Relaxed crystal structures

Cd2ZrF8 (I-42m), relaxed in r2SCAN0:
{"group": "I-42m", "cell": {"a": 5.12, "c": 11.101}, "sites": [["Cd", "4e", 0, 0, 0.3261], ["Zr", "2a", 0, 0, 0], ["F", "8i", 0.1797, 0.1797, 0.1634], ["F", "8i", 0.2368, 0.2368, 0.4435]]}

Na2ZrF6 (P-31m), relaxed in r2SCAN0:
{"group": "P-31m", "cell": {"a": 5.435, "c": 4.798}, "sites": [["Zr", "1a", 0, 0, 0], ["Na", "2d", "1/3", "2/3", 0.5], ["F", "6k", 0.302, 0, 0.2418]]}

Rb2ZrF6 (P-3m1), relaxed in r2SCAN0:
{"group": "P-3m1", "cell": {"a": 6.109, "c": 4.747}, "sites": [["Zr", "1a", 0, 0, 0], ["Rb", "2d", "1/3", "2/3", 0.6957], ["F", "6i", 0.1585, -0.1585, 0.2306]]}

Cd(BF4)2 (I4/m), relaxed in r2SCAN0:
{"group": "I4/m", "cell": {"a": 5.841, "c": 8.576}, "sites": [["Cd", "2a", 0, 0, 0], ["B", "4d", 0, 0.5, 0.25], ["F", "16i", 0.069, 0.3187, 0.1561]]}

Na2ZrF6 (P312), relaxed in r2SCAN0:
{"group": "P312", "cell": {"a": 5.648, "c": 4.706}, "sites": [["Zr", "1a", 0, 0, 0], ["Na", "1c", "1/3", "2/3", 0], ["Na", "1f", "2/3", "1/3", 0.5], ["F", "6l", 0.2987, 0.0005, 0.2313]]}

Be2ZrF8 (I4/m), relaxed in r2SCAN0:
{"group": "I4/m", "cell": {"a": 5.798, "c": 8.444}, "sites": [["Zr", "2a", 0, 0, 0], ["Be", "4d", 0, 0.5, 0.25], ["F", "16i", 0.0576, 0.2915, 0.1442]]}
